Relaxed point defects in BiPS4 (Ibca)

Each is one defect in a periodic cell, named by the atoms that it adds and removes. Nearby atoms may have rearranged, and its site needn't be the most stable one. Unless it was free, the lattice is the bulk crystal's, which may come from another functional.

Cl in place of one S atom (Bi8ClP8S31, charge -1), loosely relaxed in r2SCAN+rVV10:
48
Lattice="0 10.5999 0 11.0579 0 0 5.5289 5.2999 -9.7674" pbc="T T T"
P 8.334 8.215 -9.749
S 10.052 14.74 -9.706
S 10.032 9.364 -9.643
S 15.509 11.711 -9.612
P 8.394 13.574 -9.625
S 6.652 14.676 -9.608
S 13.997 8.735 -8.206
S 13.735 14.077 -8.151
S 8.177 7.061 -8.094
S 8.467 12.466 -7.932
Bi 5.58 7.933 -7.737
Bi 11.097 13.284 -7.481
Bi 11.226 8.292 -7.086
Bi 5.375 13.251 -7.087
S 10.454 5.281 -6.628
S 4.683 5.36 -6.552
Cl 12.192 10.687 -6.629
S 6.216 10.55 -6.54
S 9.281 9.098 -5.516
S 6.98 3.606 -5.011
S 3.87 12.253 -5.025
P 5.859 5.3 -4.882
P 11.488 5.383 -4.882
S 12.494 7.153 -4.85
P 5.036 10.581 -4.873
S 9.644 12.445 -4.885
S 12.711 3.747 -4.744
S 7.039 6.939 -4.705
S 3.915 8.896 -4.73
P 9.639 10.499 -4.033
S 10.249 5.301 -3.264
S 11.614 10.38 -3.307
S 4.627 5.285 -3.232
S 6.206 10.682 -3.203
Bi 11.078 2.679 -2.797
Bi 5.419 7.824 -2.617
Bi 5.575 2.561 -2.108
Bi 11.153 7.993 -1.992
S 8.28 3.357 -1.783
S 2.934 1.789 -1.682
S 8.532 8.725 -1.711
S 2.815 7.095 -1.529
S 6.574 6.508 -0.168
S 10.093 1.132 -0.128
P 8.381 2.247 -0.085
S 1.128 4.103 -0.062
S 6.669 1.126 -0.016
P 8.308 7.571 -0.038

Cl in place of one S atom (Bi8ClP8S31, atomic moments summing to 0.6 μB), relaxed in r2SCAN+rVV10:
48
Lattice="0 10.5999 0 11.0579 0 0 5.5289 5.2999 -9.7674" pbc="T T T"
S 12.129 6.446 -9.702
P 8.241 8.143 -9.688
S 15.844 11.797 -9.681
P 8.287 13.6 -9.703
S 6.589 14.726 -9.688
S 9.923 9.282 -9.598
S 13.834 8.84 -8.167
S 13.762 13.982 -8.134
S 8.042 7.043 -7.99
S 8.358 12.48 -8.005
Bi 5.547 7.95 -7.606
Bi 11.101 13.364 -7.622
Bi 11.284 8.076 -7.139
Bi 5.703 13.302 -7.117
S 4.699 5.324 -6.574
S 10.372 5.261 -6.618
S 6.31 10.509 -6.469
S 11.91 10.665 -6.476
S 7.169 3.773 -5.094
S 12.659 6.953 -4.982
S 9.564 8.876 -5.044
P 11.49 5.278 -4.913
P 5.9 5.357 -4.921
P 10.64 10.584 -4.854
S 4.098 12.401 -4.922
S 12.55 3.552 -4.758
S 6.935 7.103 -4.792
P 5.127 10.653 -4.803
S 9.443 12.233 -4.722
S 3.872 9.044 -4.646
S 10.241 5.38 -3.283
S 4.713 5.248 -3.248
S 11.776 10.585 -3.163
S 6.298 10.655 -3.128
Bi 10.872 2.638 -2.63
Bi 5.315 7.902 -2.645
Bi 11.104 7.89 -2.226
Bi 5.402 2.529 -2.089
S 8.479 8.59 -1.75
S 8.191 3.427 -1.744
S 2.864 1.701 -1.612
S 2.727 7.089 -1.595
S 9.971 1.178 -0.08
Cl 6.063 6.449 -0.067
P 8.275 2.316 -0.044
S 1.048 4.032 -0.043
P 8.561 7.54 -0.02
S 4.457 9.45 -0.015

Cl in place of one S atom (Bi8ClP8S31, charge +1), loosely relaxed in r2SCAN+rVV10:
48
Lattice="0 10.5999 0 11.0579 0 0 5.5289 5.2999 -9.7674" pbc="T T T"
S 12.119 6.444 -9.739
P 8.311 8.282 -9.74
S 10.016 9.409 -9.67
S 15.609 11.772 -9.68
P 8.367 13.527 -9.704
S 10.12 14.554 -9.748
S 6.684 14.699 -9.669
S 13.85 8.775 -8.161
S 13.622 13.94 -8.102
S 8.139 7.175 -8.042
S 8.377 12.404 -7.998
Bi 5.588 7.955 -7.646
Bi 11.252 8.148 -7.173
Bi 10.937 13.417 -7.235
Bi 5.693 13.264 -7.146
S 4.74 5.335 -6.671
S 10.269 5.3 -6.554
S 6.314 10.526 -6.491
S 11.963 10.662 -6.462
S 7.129 3.723 -5.104
S 9.525 8.948 -5.081
P 5.892 5.339 -4.989
S 12.587 7.023 -4.984
S 4.049 12.391 -4.986
P 11.453 5.338 -4.875
P 10.664 10.594 -4.855
P 5.095 10.661 -4.856
S 12.535 3.611 -4.802
S 6.958 7.073 -4.832
S 3.853 9.021 -4.754
S 9.517 12.307 -4.779
S 4.66 5.255 -3.344
S 10.246 5.403 -3.224
S 6.234 10.642 -3.161
S 11.758 10.58 -3.14
Bi 5.247 7.883 -2.796
Bi 10.903 2.684 -2.571
Bi 5.447 2.529 -2.135
Bi 11.103 7.936 -2.117
S 8.239 3.384 -1.77
S 8.453 8.707 -1.708
S 2.897 1.784 -1.626
S 2.717 7.044 -1.612
Cl 6.795 6.325 -0.226
S 10.014 1.179 -0.104
P 8.287 2.283 -0.059
S 1.07 4.11 -0.092
P 8.411 7.62 -0.028

Cl in place of one S atom (Bi8ClP8S31, charge +1), relaxed in HSE06:
48
Lattice="0 10.5999 0 11.0579 0 0 5.5289 5.2999 -9.7674" pbc="T T T"
S 12.124 6.489 -9.701
P 8.288 8.304 -9.737
S 10.006 9.386 -9.661
S 15.502 11.77 -9.684
P 8.3 13.574 -9.732
S 6.593 14.684 -9.711
S 13.694 14.151 -8.196
S 13.817 8.806 -8.102
S 8.107 7.193 -8.046
S 8.396 12.5 -8.025
Bi 11.141 13.425 -7.85
Bi 5.574 7.999 -7.7
Bi 11.261 7.751 -7.206
Bi 5.715 13.213 -7.017
S 4.86 5.335 -6.665
S 10.295 5.271 -6.595
S 6.365 10.555 -6.431
Cl 11.928 10.724 -6.348
S 12.699 6.854 -5.118
S 9.61 8.868 -5.111
S 7.125 3.68 -5.018
P 5.931 5.335 -4.951
S 4.045 12.342 -4.984
P 11.483 5.245 -4.917
S 12.508 3.517 -4.783
P 5.129 10.635 -4.808
S 7.022 7.025 -4.747
S 3.936 8.982 -4.743
P 10.601 10.538 -4.719
S 9.434 12.171 -4.673
S 4.659 5.276 -3.342
S 10.257 5.339 -3.294
S 11.794 10.541 -3.121
S 6.202 10.665 -3.091
Bi 10.891 2.697 -2.684
Bi 5.332 7.847 -2.745
Bi 5.411 2.614 -2.092
Bi 11.037 7.888 -1.984
S 8.497 8.708 -1.763
S 8.197 3.433 -1.719
S 2.883 1.838 -1.631
S 2.761 7.092 -1.613
S 1.063 4.139 -0.061
S 6.592 6.53 -0.101
P 8.301 7.64 -0.054
S 4.433 9.48 -0.054
S 9.985 1.245 -0.048
P 8.284 2.36 -0.012

Cl in place of one S atom (Bi8ClP8S31, atomic moments summing to 0.6 μB), relaxed in HSE06:
48
Lattice="0 10.5999 0 11.0579 0 0 5.5289 5.2999 -9.7674" pbc="T T T"
P 13.786 7.682 -9.766
S 12.066 6.508 -9.708
P 8.31 8.267 -9.717
S 15.52 11.772 -9.664
P 8.292 13.557 -9.707
S 6.59 14.661 -9.726
S 10.035 9.393 -9.646
S 13.683 14.143 -8.213
S 13.803 8.803 -8.101
S 8.205 7.162 -8.035
S 8.364 12.485 -7.996
Bi 5.495 7.972 -7.823
Bi 11.151 13.413 -7.765
Bi 11.008 7.806 -7.493
Bi 5.725 13.2 -7.017
S 10.375 5.173 -6.589
S 4.827 5.323 -6.628
S 6.34 10.569 -6.428
Cl 12.001 10.763 -6.299
S 9.517 8.992 -5.224
S 7.113 3.672 -5.002
S 12.524 7.002 -4.953
P 5.924 5.332 -4.938
P 11.498 5.304 -4.872
S 4.054 12.351 -4.937
P 5.131 10.634 -4.791
P 10.595 10.566 -4.752
S 12.59 3.596 -4.697
S 7.042 7 -4.709
S 3.948 8.984 -4.693
S 9.512 12.263 -4.699
S 4.665 5.285 -3.316
S 10.205 5.296 -3.282
S 11.734 10.486 -3.109
S 6.251 10.682 -3.094
Bi 10.967 2.712 -2.679
Bi 5.389 7.832 -2.712
Bi 5.449 2.583 -2.15
Bi 11.085 7.805 -2.056
S 8.526 8.683 -1.782
S 8.171 3.416 -1.727
S 2.884 1.823 -1.624
S 2.774 7.071 -1.589
S 9.949 1.223 -0.055
S 1.083 4.115 -0.06
S 6.609 6.515 -0.125
P 8.312 7.621 -0.072
S 4.441 9.438 -0.013

Cl in place of one S atom (Bi8ClP8S31, charge -1), relaxed in HSE06:
48
Lattice="0 10.5999 0 11.0579 0 0 5.5289 5.2999 -9.7674" pbc="T T T"
P 8.344 8.216 -9.736
S 10.046 14.732 -9.694
S 10.036 9.351 -9.64
S 15.507 11.725 -9.607
P 8.396 13.561 -9.635
S 6.663 14.66 -9.611
S 14.003 8.732 -8.215
S 8.166 7.07 -8.085
S 13.732 14.058 -8.139
S 8.466 12.468 -7.945
Bi 5.581 7.923 -7.794
Bi 11.095 13.307 -7.556
Bi 11.234 8.314 -7.041
Bi 5.394 13.237 -7.033
S 10.481 5.273 -6.66
S 4.705 5.347 -6.573
Cl 12.189 10.669 -6.607
S 6.215 10.568 -6.518
S 9.28 9.082 -5.499
S 6.973 3.615 -5.015
S 3.889 12.266 -5.008
P 5.854 5.304 -4.899
P 11.484 5.374 -4.908
S 12.47 7.148 -4.858
P 5.043 10.591 -4.86
S 9.668 12.428 -4.889
S 12.713 3.755 -4.753
S 7.026 6.937 -4.719
S 3.928 8.906 -4.722
P 9.608 10.492 -4.029
S 4.631 5.298 -3.254
S 10.24 5.284 -3.302
S 11.56 10.363 -3.284
S 6.185 10.68 -3.182
Bi 11.044 2.73 -2.851
Bi 5.401 7.805 -2.666
Bi 5.57 2.545 -2.052
Bi 11.14 8.006 -1.942
S 8.292 3.333 -1.787
S 2.959 1.802 -1.662
S 8.538 8.718 -1.698
S 2.822 7.119 -1.549
S 6.574 6.539 -0.154
S 10.09 1.133 -0.109
P 8.388 2.25 -0.083
S 6.68 1.133 -0.032
S 1.144 4.096 -0.049
P 8.316 7.573 -0.026

One interstitial H atom (Bi8HP8S32, charge +1), loosely relaxed in r2SCAN+rVV10:
49
Lattice="0 10.5999 0 11.0579 0 0 5.5289 5.2999 -9.7674" pbc="T T T"
S 12.091 6.454 -9.739
P 8.268 8.291 -9.709
S 9.982 9.4 -9.655
S 15.583 11.767 -9.717
P 8.367 13.516 -9.682
S 10.122 14.543 -9.731
S 6.682 14.692 -9.659
S 13.813 8.827 -8.192
S 13.57 13.937 -8.159
S 8.095 7.191 -8.009
S 8.357 12.406 -7.97
Bi 5.541 7.996 -7.621
Bi 11.216 8.165 -7.182
Bi 5.658 13.28 -7.166
Bi 10.927 13.427 -7.204
S 4.701 5.329 -6.678
S 10.256 5.324 -6.544
S 6.29 10.527 -6.487
S 11.935 10.687 -6.474
S 7.101 3.716 -5.131
S 9.505 8.968 -5.093
P 5.865 5.332 -5.002
S 12.577 7.043 -4.987
S 4.031 12.388 -4.963
P 11.443 5.364 -4.872
P 10.65 10.607 -4.857
S 12.53 3.628 -4.811
S 6.941 7.053 -4.822
S 3.852 9.001 -4.77
P 5.072 10.648 -4.847
S 9.503 12.317 -4.742
S 4.635 5.237 -3.351
S 10.25 5.411 -3.213
S 6.222 10.638 -3.156
S 11.77 10.591 -3.156
Bi 5.238 7.844 -2.752
Bi 10.982 2.661 -2.579
Bi 5.39 2.483 -2.17
Bi 11.104 7.923 -2.108
S 8.159 3.4 -1.8
S 8.528 8.768 -1.74
S 2.828 1.786 -1.598
S 2.742 7.017 -1.578
H 7.394 5.349 -0.986
S 6.687 6.353 -0.341
S 9.975 1.219 -0.131
P 8.244 2.309 -0.069
S 1.039 4.134 -0.063
P 8.369 7.611 -0.095

One interstitial H atom (Bi8HP8S32, charge -1), loosely relaxed in r2SCAN+rVV10:
49
Lattice="0 10.5999 0 11.0579 0 0 5.5289 5.2999 -9.7674" pbc="T T T"
S 6.578 9.611 -9.759
P 8.264 8.467 -9.722
S 10.001 9.548 -9.672
S 15.473 11.773 -9.73
P 8.234 13.386 -9.75
S 6.584 14.575 -9.692
S 11.448 6.45 -9.592
H 10.101 6.485 -9.481
S 13.89 8.634 -8.176
S 13.637 14.128 -8.174
S 8.177 7.309 -8.038
S 8.347 12.327 -8.015
Bi 5.598 8.004 -7.631
Bi 11.078 13.285 -7.631
Bi 11.336 8.088 -7.234
Bi 5.677 13.173 -7.128
S 4.833 5.357 -6.708
S 10.318 5.222 -6.632
S 11.975 10.664 -6.482
S 6.375 10.569 -6.375
S 7.1 3.657 -5.076
S 3.95 12.309 -5.076
P 5.927 5.33 -4.993
S 12.609 6.985 -5.029
P 11.451 5.311 -4.942
S 9.607 8.928 -4.944
S 12.621 3.654 -4.807
S 7.028 7.019 -4.755
S 3.906 8.945 -4.763
P 5.056 10.638 -4.802
P 10.714 10.608 -4.845
S 9.599 12.307 -4.757
S 4.635 5.27 -3.396
S 10.219 5.366 -3.294
S 11.881 10.594 -3.161
S 6.121 10.677 -3.07
Bi 5.274 7.803 -2.681
Bi 11.174 2.635 -2.612
Bi 10.948 7.903 -2.212
Bi 5.598 2.643 -2.028
S 8.233 3.181 -1.712
S 2.643 6.958 -1.691
S 8.418 8.752 -1.745
S 2.762 1.986 -1.624
S 10.452 1.295 -0.119
S 6.577 6.47 -0.122
P 8.251 7.627 -0.052
S 4.376 9.238 -0.085
P 8.459 1.964 -0.022

One interstitial H atom (Bi8HP8S32, atomic moments summing to 0.6 μB), loosely relaxed in r2SCAN+rVV10:
49
Lattice="0 10.5999 0 11.0579 0 0 5.5289 5.2999 -9.7674" pbc="T T T"
P 8.218 13.418 -9.756
P 8.242 8.394 -9.697
S 6.541 9.506 -9.747
S 9.96 9.51 -9.654
S 15.471 11.757 -9.748
S 6.556 14.598 -9.7
S 11.666 6.458 -9.622
H 10.337 6.35 -9.418
S 13.63 14.1 -8.189
S 13.942 8.826 -8.128
S 8.178 7.242 -8.012
S 8.32 12.34 -8.038
Bi 11.075 13.265 -7.696
Bi 5.631 8.008 -7.488
Bi 11.243 8.098 -7.166
Bi 5.666 13.178 -7.133
S 10.354 5.207 -6.652
S 4.797 5.331 -6.687
S 11.969 10.654 -6.483
S 6.4 10.548 -6.368
S 7.095 3.643 -5.085
S 3.949 12.291 -5.088
P 5.909 5.302 -4.985
P 11.473 5.313 -4.958
S 12.623 6.991 -5.046
S 9.573 8.94 -5.024
P 10.705 10.607 -4.853
S 12.655 3.656 -4.78
S 7.013 7.002 -4.772
S 3.929 8.917 -4.801
P 5.061 10.627 -4.806
S 9.573 12.3 -4.74
S 4.631 5.25 -3.375
S 10.231 5.353 -3.322
S 11.857 10.567 -3.168
S 6.089 10.672 -3.054
Bi 11.162 2.647 -2.706
Bi 5.276 7.792 -2.683
Bi 10.963 7.872 -2.162
Bi 5.486 2.623 -2.02
S 8.207 3.344 -1.764
S 8.42 8.744 -1.764
S 2.648 6.974 -1.686
S 2.809 1.894 -1.59
S 6.562 6.464 -0.155
S 10.247 1.276 -0.074
P 8.248 7.616 -0.078
S 4.366 9.27 -0.088
P 8.557 2.377 -0.03

Si in place of one P atom (Bi8P7S32Si, charge +1), loosely relaxed in r2SCAN+rVV10:
48
Lattice="0 10.5999 0 11.0579 0 0 5.5289 5.2999 -9.7674" pbc="T T T"
S 15.521 11.851 -9.698
P 8.344 13.653 -9.723
S 6.644 14.792 -9.632
S 13.862 9.067 -8.324
S 9.082 8.95 -8.159
S 13.682 14.179 -8.188
S 7.997 7.109 -8.023
S 8.39 12.506 -8.036
Bi 5.307 8.124 -7.68
Bi 11.17 13.431 -7.636
Bi 5.749 13.286 -7.285
Bi 11.605 8.002 -6.963
S 4.903 5.347 -6.643
S 10.463 5.335 -6.644
S 6.375 10.478 -6.594
S 11.918 10.672 -6.444
S 7.149 3.624 -5.062
S 4.078 12.263 -5.034
P 11.558 5.234 -4.909
P 5.981 5.32 -4.919
S 12.872 6.798 -4.872
S 9.785 8.717 -4.88
S 4.027 8.842 -4.895
P 5.157 10.531 -4.948
S 12.489 3.437 -4.839
P 10.729 10.531 -4.77
S 9.402 12.062 -4.664
S 7.137 6.932 -4.591
S 4.646 5.212 -3.333
S 10.288 5.374 -3.313
S 6.301 10.561 -3.251
S 11.9 10.572 -3.102
Bi 5.629 2.498 -2.681
Bi 10.829 2.603 -2.616
Bi 5.394 7.741 -2.579
Bi 10.996 7.918 -2.237
S 8.219 3.535 -1.882
S 3.064 2.018 -1.804
S 8.453 8.751 -1.778
S 2.753 7.142 -1.6
P 8.174 2.461 -0.158
S 0.751 4.098 -0.204
S 9.78 1.201 -0.121
Si 2.479 2.943 -0.098
S 6.582 6.509 -0.138
P 8.284 7.668 -0.066
S 6.37 1.543 -0.036
S 4.51 9.496 -0.045

Si in place of one P atom (Bi8P7S32Si, charge +3), loosely relaxed in r2SCAN+rVV10:
48
Lattice="0 10.5999 0 11.0579 0 0 5.5289 5.2999 -9.7674" pbc="T T T"
S 12.052 6.385 -9.755
S 15.459 11.815 -9.763
S 15.504 6.399 -9.714
P 13.773 7.517 -9.71
P 8.212 13.563 -9.697
S 6.53 14.726 -9.696
S 6.463 9.515 -9.601
Si 8.293 8.391 -9.533
S 10.095 9.538 -9.464
S 13.57 14.224 -8.406
S 13.724 8.656 -8.028
Bi 11.159 13.246 -8.004
S 8.223 12.518 -7.947
S 8.18 7.281 -7.746
Bi 11.125 7.758 -7.439
Bi 5.66 13.295 -7.405
Bi 5.63 7.918 -7.281
S 10.223 5.064 -6.634
S 4.684 5.253 -6.628
S 6.224 10.502 -6.407
S 13.133 11.132 -6.253
S 10.064 9.959 -5.845
S 3.537 12.046 -5.134
S 6.734 3.352 -4.895
P 5.749 5.132 -4.891
P 11.207 5.306 -4.885
S 12.404 6.914 -4.913
S 3.886 8.681 -4.862
P 11.497 10.914 -4.877
S 10.675 12.911 -4.923
P 4.952 10.41 -4.824
S 12.385 3.531 -4.66
S 6.959 6.766 -4.654
S 4.381 5.186 -3.33
S 10.014 5.347 -3.239
S 12.046 10.464 -3.051
S 5.86 10.693 -3.075
Bi 5.251 7.715 -2.632
Bi 11.048 7.76 -2.219
S 8.505 8.801 -1.977
Bi 5.309 2.808 -1.913
Bi 10.984 2.791 -1.845
S 8.334 3.337 -1.634
S 2.905 1.88 -1.49
S 2.675 6.973 -1.514
S 6.663 6.458 -0.356
P 8.291 7.715 -0.286
S 4.371 9.424 -0.081

Si in place of one P atom (Bi8P7S32Si, atomic moments summing to 0.7 μB), loosely relaxed in r2SCAN+rVV10:
48
Lattice="0 10.5999 0 11.0579 0 0 5.5289 5.2999 -9.7674" pbc="T T T"
S 12.129 6.511 -9.695
P 8.245 8.342 -9.664
S 15.469 11.794 -9.726
P 8.256 13.581 -9.743
S 9.98 9.434 -9.637
S 6.584 14.756 -9.603
S 13.87 8.865 -8.208
S 8.31 12.377 -8.104
S 13.601 14.07 -8.135
S 8.138 7.268 -7.931
Bi 11.082 13.268 -7.663
Bi 5.607 8.012 -7.481
Bi 11.39 8.024 -7.187
Bi 5.717 13.278 -7.112
S 4.726 5.339 -6.704
S 10.317 5.232 -6.619
S 6.347 10.525 -6.412
S 11.979 10.653 -6.449
S 12.901 6.7 -5.293
S 7.238 3.703 -5.215
P 11.516 5.217 -4.976
Si 5.931 5.34 -4.966
S 9.815 8.738 -4.894
S 4.091 12.423 -4.928
S 12.501 3.453 -4.804
S 6.947 7.188 -4.809
P 10.772 10.524 -4.79
P 5.098 10.663 -4.787
S 3.852 9.035 -4.724
S 9.454 12.076 -4.651
S 4.66 5.201 -3.274
S 10.386 5.474 -3.293
S 11.928 10.622 -3.111
S 6.192 10.651 -3.078
Bi 5.325 7.85 -2.726
Bi 10.887 2.58 -2.609
Bi 5.36 2.629 -2.094
Bi 10.926 8.011 -2.055
S 8.179 3.452 -1.809
S 2.605 7.165 -1.682
S 8.338 8.724 -1.725
S 2.846 1.818 -1.531
S 9.994 1.23 -0.16
P 8.298 2.353 -0.099
S 6.518 6.463 -0.104
S 1.013 4.145 -0.016
P 8.211 7.6 -0.034
S 4.429 9.411 -0.019

Si in place of one P atom (Bi8P7S32Si, charge +2, atomic moments summing to 0.7 μB), loosely relaxed in r2SCAN+rVV10:
48
Lattice="0 10.5999 0 11.0579 0 0 5.5289 5.2999 -9.7674" pbc="T T T"
Si 8.164 8.45 -9.716
P 8.609 13.056 -9.661
S 10.399 14.098 -9.726
S 9.807 9.919 -9.455
S 7.422 14.314 -8.677
S 8.906 11.39 -8.311
S 13.705 8.939 -8.177
S 13.618 14.221 -8.21
S 8.04 7.331 -7.954
Bi 5.534 8.139 -7.705
Bi 5.295 13.251 -7.179
Bi 11.235 8.195 -7.125
Bi 11.308 13.298 -7.059
S 4.864 5.398 -6.759
S 10.382 5.221 -6.745
S 6.302 10.644 -6.549
S 12.078 10.587 -6.186
S 6.955 3.504 -5.104
P 5.917 5.258 -5.023
P 11.438 5.33 -5.008
S 12.568 7.041 -4.986
S 4.039 8.815 -4.916
S 9.521 8.979 -4.909
P 5.072 10.564 -4.902
S 3.872 12.229 -4.89
S 12.598 3.672 -4.807
S 9.544 12.313 -4.759
S 7.154 6.835 -4.709
P 10.695 10.639 -4.639
S 4.545 5.257 -3.466
S 10.135 5.367 -3.418
S 6.187 10.62 -3.195
S 11.721 10.593 -2.891
Bi 5.465 7.696 -2.802
Bi 5.432 2.518 -2.6
Bi 10.802 7.876 -2.535
Bi 10.769 2.72 -2.322
S 8.207 3.585 -1.78
S 8.372 8.873 -1.82
S 2.993 2.012 -1.658
S 2.632 7.125 -1.727
S 0.817 4.237 -0.158
S 6.691 6.479 -0.25
S 9.775 1.247 -0.114
S 6.315 1.47 -0.058
P 8.1 2.456 -0.079
P 8.283 7.757 -0.13
S 10.017 6.696 -0.015
